Relaxed structures from a DFT study of As on Ge's site next to a vacancy of O in GeO2 (P42/mnm)

They can include metastable forms and reference structures, such as a clean host or a free molecule. Learned potentials proposed many of the starting structures, and made any amorphous part.

A periodic cell (AsGe47O95, charge +3), relaxed in r2SCAN:
143
Lattice="0 8.8232 8.6103 8.8232 0 -8.6103 0 8.8232 -8.6103" pbc="T T T"
Ge 8.816 8.831 -17.151
O 7.464 7.464 -14.345
Ge 6.602 6.632 -12.915
O 7.967 9.679 -12.915
O 7.464 7.464 -11.484
Ge 4.409 8.835 -11.478
O 5.754 10.178 -11.483
O 7.468 11.892 -11.483
Ge 8.811 13.237 -11.478
O 7.946 5.234 -10.069
Ge 6.607 6.618 -10.052
O 7.961 9.685 -10.07
Ge 6.615 11.031 -10.057
O 5.273 12.374 -10.054
O 5.252 7.967 -10.046
O 3.534 9.675 -10.043
O 7.971 14.112 -10.043
Ge 8.816 8.831 -8.678
O 7.477 3.054 -8.616
Ge 4.428 4.395 -8.586
Ge 8.82 4.415 -8.614
O 5.759 5.76 -8.613
O 3.075 7.466 -8.593
O 7.472 7.475 -8.623
Ge 4.408 8.827 -8.606
O 1.348 10.175 -8.596
O 5.769 10.169 -8.604
O 3.063 11.887 -8.606
O 7.477 11.877 -8.604
Ge 4.428 13.218 -8.633
Ge 8.82 13.238 -8.606
O 5.759 14.583 -8.606
O 7.472 16.299 -8.596
Ge 6.615 2.208 -7.163
O 5.273 3.551 -7.165
O 3.563 5.26 -7.164
O 7.971 5.289 -7.177
Ge 2.212 6.611 -7.177
Ge 6.612 6.625 -7.185
O 5.285 7.995 -7.158
O 3.589 9.7 -7.15
O 7.983 9.664 -7.18
Ge 2.205 11.039 -7.167
Ge 6.634 11.012 -7.194
O 5.283 12.363 -7.151
O 7.946 14.058 -7.15
Ge 6.607 15.441 -7.167
O 7.961 0.862 -7.149
O 0.857 7.966 -7.149
Ge 4.369 13.277 -5.789
O 5.754 1.355 -5.736
O 3.042 3.042 -5.743
O 7.468 3.069 -5.736
Ge 4.411 4.412 -5.734
Ge 8.811 4.414 -5.741
O 1.36 5.769 -5.738
O 5.781 5.781 -5.743
O 3.054 7.463 -5.738
O 7.48 7.547 -5.727
Ge 0.001 8.822 -5.722
Ge 4.368 8.773 -5.728
O 1.359 10.182 -5.735
O 3.071 11.904 -5.734
O 5.742 14.575 -5.734
O 5.846 10.156 -5.64
O 7.49 11.8 -5.64
Ge 6.615 2.208 -4.305
O 0.873 3.566 -4.305
O 5.261 3.562 -4.305
O 3.556 5.268 -4.305
O 7.974 5.293 -4.305
Ge 2.207 6.616 -4.305
Ge 6.626 6.615 -4.305
O 0.86 7.963 -4.305
O 5.257 7.95 -4.305
O 3.574 9.692 -4.305
Ge 2.191 11.044 -4.305
As 6.436 11.21 -4.305
O 0.858 12.402 -4.305
O 5.229 12.417 -4.305
O 3.562 14.084 -4.305
O 7.955 14.073 -4.305
Ge 2.246 15.4 -4.305
O 5.244 16.788 -4.305
O 5.846 10.156 -2.969
O 7.49 11.8 -2.969
O 3.042 3.042 -2.866
Ge 4.411 4.412 -2.875
Ge 0.05 4.455 -2.881
O 1.36 5.769 -2.871
O 5.781 5.781 -2.866
O 3.054 7.463 -2.871
O 7.48 7.547 -2.882
Ge 0.001 8.822 -2.888
Ge 4.368 8.773 -2.881
O 1.359 10.182 -2.874
O 3.071 11.904 -2.875
O 1.335 14.623 -2.874
O 5.742 14.575 -2.875
O 3.023 16.311 -2.874
Ge 4.369 13.277 -2.821
O 0.828 3.538 -1.451
O 0.857 7.966 -1.46
O 5.285 7.995 -1.451
O 3.589 9.7 -1.459
O 5.283 12.363 -1.458
Ge 2.198 2.211 -1.424
O 3.563 5.26 -1.445
Ge 2.212 6.611 -1.432
Ge 6.612 6.625 -1.424
O 7.983 9.664 -1.429
Ge 2.205 11.039 -1.442
Ge 6.634 11.012 -1.415
O 0.856 12.395 -1.436
O 3.555 14.091 -1.405
Ge 2.23 15.417 -1.412
O 0.891 16.755 -1.338
O 1.357 5.748 -0.016
O 3.075 7.466 -0.016
Ge 4.408 8.827 -0.003
O 1.348 10.175 -0.013
O 5.769 10.169 -0.006
O 3.063 11.887 -0.003
O 1.357 14.571 0.017
O 0.891 7.932 1.339
O 0.856 3.572 1.437
O 3.555 5.268 1.407
Ge 2.23 6.593 1.413
O 5.252 7.967 1.437
O 3.534 9.675 1.434
Ge 2.198 11.034 1.425
O 0.828 12.361 1.452
Ge 0.112 8.711 2.718
O 1.335 5.8 2.876
O 3.023 7.488 2.876
Ge 4.409 8.835 2.869
O 1.276 10.166 2.883
Ge 0.05 13.278 2.882
O 0.732 8.091 4.306
O 3.53 9.672 4.306
Ge 2.208 11.02 4.306
O 1.276 10.166 5.728
Ge 0.112 8.711 5.894

A periodic cell (AsGe47O95, charge +1), relaxed in r2SCAN:
143
Lattice="0 8.8232 8.6103 8.8232 0 -8.6103 0 8.8232 -8.6103" pbc="T T T"
O 7.527 7.484 -14.385
Ge 8.678 8.968 -14.251
Ge 6.625 6.62 -12.914
O 5.29 7.978 -12.92
O 7.917 9.729 -12.834
O 7.473 7.478 -11.477
Ge 4.414 8.821 -11.48
O 5.74 10.19 -11.463
O 7.456 11.906 -11.463
Ge 8.819 8.827 -11.437
O 7.963 5.266 -10.05
Ge 6.616 6.613 -10.044
O 5.256 7.96 -10.036
O 3.548 9.672 -10.047
O 7.96 9.686 -10.028
Ge 6.602 11.044 -10.037
O 5.253 12.393 -10.049
O 7.974 14.098 -10.047
O 7.481 3.054 -8.606
O 5.764 5.748 -8.611
O 3.017 7.492 -8.586
O 7.466 7.473 -8.608
As 0.133 8.69 -8.561
Ge 4.418 8.843 -8.611
Ge 8.817 8.829 -8.596
O 5.76 10.181 -8.604
O 7.466 11.887 -8.604
Ge 8.804 13.228 -8.611
Ge 6.61 2.213 -7.157
O 5.282 3.541 -7.17
O 3.611 5.211 -7.185
O 7.967 5.265 -7.176
Ge 2.357 6.466 -7.193
Ge 6.621 6.612 -7.177
O 5.249 7.956 -7.178
O 3.563 9.699 -7.181
O 7.965 9.681 -7.168
Ge 6.616 11.03 -7.166
Ge 2.21 11.052 -7.191
O 5.268 12.378 -7.164
O 7.947 14.083 -7.181
Ge 6.595 15.436 -7.191
O 7.936 0.887 -7.127
O 1.307 5.835 -5.8
O 2.988 7.516 -5.8
Ge 4.417 8.843 -5.751
O 1.339 10.119 -5.774
Ge 8.803 13.229 -5.751
O 5.745 1.366 -5.714
O 3.07 3.061 -5.743
O 7.457 3.078 -5.714
Ge 4.434 4.389 -5.722
Ge 8.82 4.415 -5.737
O 5.762 5.753 -5.743
O 7.465 7.475 -5.744
O 5.769 10.169 -5.733
O 3.046 11.871 -5.739
O 7.478 11.877 -5.733
Ge 4.416 13.23 -5.74
O 5.775 14.6 -5.739
Ge 6.574 2.249 -4.279
O 0.869 3.586 -4.322
O 5.249 3.574 -4.284
O 3.533 5.29 -4.334
O 7.975 5.275 -4.3
Ge 6.617 6.621 -4.311
Ge 2.17 6.653 -4.325
O 0.812 8.011 -4.323
O 5.237 7.954 -4.322
O 3.553 9.681 -4.311
O 7.975 9.671 -4.301
Ge 2.203 11.022 -4.303
Ge 6.627 11.019 -4.292
O 0.845 12.356 -4.309
O 5.278 12.368 -4.304
O 3.567 14.08 -4.313
O 7.965 14.093 -4.311
Ge 2.212 15.434 -4.316
O 3.06 3.073 -2.882
Ge 0.004 4.416 -2.873
Ge 4.382 4.441 -2.865
O 1.33 5.79 -2.89
O 5.75 5.763 -2.882
O 3.033 7.493 -2.89
O 7.458 7.48 -2.875
Ge 4.407 8.819 -2.873
O 5.8 10.14 -2.854
O 1.345 10.174 -2.866
O 7.507 11.846 -2.854
O 3.062 11.883 -2.872
Ge 0.002 13.232 -2.869
Ge 4.419 13.227 -2.879
O 1.374 14.557 -2.881
O 5.763 14.585 -2.872
O 3.089 16.272 -2.881
O 5.29 12.357 -1.455
Ge 2.229 15.417 -1.457
O 0.895 16.751 -1.517
Ge 2.217 2.227 -1.449
O 0.867 3.577 -1.442
O 3.539 5.284 -1.442
Ge 2.199 6.624 -1.44
Ge 6.596 6.606 -1.449
O 0.852 7.971 -1.421
O 5.246 7.956 -1.442
O 3.557 9.683 -1.439
Ge 2.21 11.031 -1.433
Ge 6.652 10.994 -1.413
O 0.863 12.39 -1.426
O 3.569 14.077 -1.421
O 8.043 9.603 -1.344
O 1.379 1.393 -0.02
O 3.073 3.084 -0.006
Ge 0.002 4.414 -0.003
Ge 4.407 4.416 0.002
O 5.739 5.75 -0.006
O 1.348 5.765 -0.002
O 7.43 7.444 -0.02
O 3.058 7.475 -0.002
Ge 4.409 8.821 -0.003
O 1.35 10.18 0.002
O 5.769 10.165 0.005
O 3.075 11.882 -0.001
Ge 4.465 13.181 -0.026
O 1.331 14.629 0.024
O 0.85 3.554 1.439
O 3.557 5.266 1.443
Ge 2.207 6.616 1.432
O 0.855 7.968 1.437
O 5.269 7.973 1.439
O 3.558 9.68 1.434
Ge 2.211 11.025 1.433
O 0.867 12.398 1.432
O 1.354 5.756 2.868
O 3.067 7.469 2.868
Ge 0.005 8.818 2.87
Ge 4.408 8.826 2.873
O 1.348 10.181 2.867
O 0.862 7.961 4.295
O 3.548 9.671 4.31
Ge 2.202 11.029 4.299
Ge 0.011 8.812 5.729
O 1.343 10.188 5.735

A periodic cell (AsGe47O95, charge -1), relaxed in r2SCAN:
143
Lattice="0 8.8232 8.6103 8.8232 0 -8.6103 0 8.8232 -8.6103" pbc="T T T"
Ge 8.816 8.819 -14.355
O 7.448 7.494 -14.336
O 7.961 5.267 -12.887
Ge 6.611 6.619 -12.904
O 5.261 7.969 -12.902
O 7.974 9.68 -12.922
O 7.484 7.471 -11.48
Ge 4.404 8.816 -11.468
O 5.767 10.179 -11.485
O 7.468 11.88 -11.512
O 7.879 14.08 -10.168
O 5.32 8.008 -10.052
O 3.596 9.732 -10.052
O 7.98 9.688 -10.052
Ge 6.641 11.053 -10.064
O 5.276 12.392 -10.052
O 7.969 5.27 -10.039
Ge 6.619 6.628 -10.042
O 7.472 3.061 -8.61
O 5.768 5.769 -8.61
O 7.487 7.478 -8.61
O 3.183 7.595 -8.61
Ge 4.472 8.884 -8.61
O 5.802 10.214 -8.61
O 7.504 11.917 -8.61
O 7.472 16.271 -8.61
Ge 2.2 6.612 -7.298
O 7.953 0.862 -7.178
Ge 6.614 2.203 -7.176
O 5.273 3.541 -7.178
O 3.567 5.238 -7.191
O 7.969 5.27 -7.181
Ge 6.619 6.628 -7.178
O 0.826 7.978 -7.191
O 5.32 8.008 -7.168
O 3.596 9.732 -7.168
O 7.98 9.688 -7.168
Ge 2.216 11.031 -7.178
Ge 6.641 11.053 -7.156
O 5.276 12.392 -7.168
Ge 6.608 15.433 -7.158
O 7.879 14.08 -7.052
O 1.344 5.756 -5.758
O 5.756 5.769 -5.754
O 3.054 7.466 -5.793
Ge 4.404 8.816 -5.752
O 1.357 10.168 -5.754
O 5.756 1.344 -5.74
O 3.082 3.036 -5.725
O 7.469 3.058 -5.747
Ge 4.407 4.405 -5.744
O 7.484 7.471 -5.74
O 5.767 10.179 -5.735
O 3.059 11.896 -5.74
O 7.468 11.88 -5.708
Ge 4.408 13.242 -5.731
O 5.717 14.612 -5.712
O 3.557 0.85 -4.291
Ge 2.207 2.2 -4.294
Ge 6.611 2.2 -4.311
O 0.855 3.549 -4.276
O 5.268 3.563 -4.311
O 3.546 5.264 -4.322
O 7.961 5.267 -4.333
Ge 2.205 6.617 -4.349
Ge 6.611 6.619 -4.315
O 0.852 7.958 -4.322
O 5.261 7.969 -4.318
O 3.557 9.673 -4.318
O 7.974 9.68 -4.298
Ge 2.207 11.023 -4.315
Ge 6.611 11.023 -4.299
O 0.855 12.373 -4.333
O 5.268 12.386 -4.298
O 3.546 14.087 -4.288
Ge 2.205 15.44 -4.26
O 3.059 3.073 -2.87
Ge 0.003 4.415 -2.857
Ge 4.408 4.419 -2.879
O 1.353 5.765 -2.878
O 5.717 5.789 -2.898
O 3.058 7.47 -2.889
O 7.448 7.494 -2.884
Ge 0.007 8.82 -2.879
Ge 4.404 8.816 -2.878
Ge 8.816 8.819 -2.865
O 1.377 10.129 -2.898
O 5.756 10.168 -2.869
O 3.082 11.86 -2.884
O 7.469 11.881 -2.862
Ge 0.004 13.239 -2.903
Ge 4.407 13.228 -2.865
O 1.344 14.579 -2.851
O 5.756 14.592 -2.856
O 3.054 16.289 -2.816
O 0.845 12.291 -1.557
Ge 6.608 6.61 -1.452
Ge 2.198 11.02 -1.452
Ge 2.216 2.208 -1.432
O 0.858 3.557 -1.429
O 3.555 5.27 -1.437
Ge 2.204 6.617 -1.446
O 0.858 7.967 -1.437
O 5.261 7.965 -1.436
O 3.553 9.673 -1.436
O 7.953 9.685 -1.432
Ge 6.614 11.027 -1.434
O 5.273 12.365 -1.432
O 3.566 14.061 -1.418
O 0.826 16.802 -1.418
Ge 2.2 15.435 -1.312
O 1.357 1.356 0
O 3.066 3.076 0
Ge 0.001 4.413 0
Ge 4.419 4.419 0
O 1.352 5.764 0
O 5.756 5.762 0
O 3.058 7.47 0
Ge 0.007 8.831 0
Ge 4.406 8.818 0
Ge 8.802 8.833 0
O 1.35 10.168 0
O 5.756 10.168 0
O 3.035 11.884 0
Ge 4.421 13.214 0
As 0.054 13.289 0
O 0.858 3.557 1.429
O 3.555 5.27 1.438
Ge 2.204 6.617 1.446
O 0.858 7.967 1.438
O 5.261 7.965 1.437
O 3.553 9.673 1.437
Ge 2.198 11.02 1.452
O 0.845 12.291 1.558
Ge 0.002 4.415 2.858
O 1.353 5.765 2.879
O 3.058 7.47 2.889
Ge 0.007 8.82 2.879
Ge 4.404 8.816 2.879
O 1.377 10.129 2.898
Ge 0.004 13.239 2.904
O 0.852 7.958 4.322
O 1.357 10.168 5.755
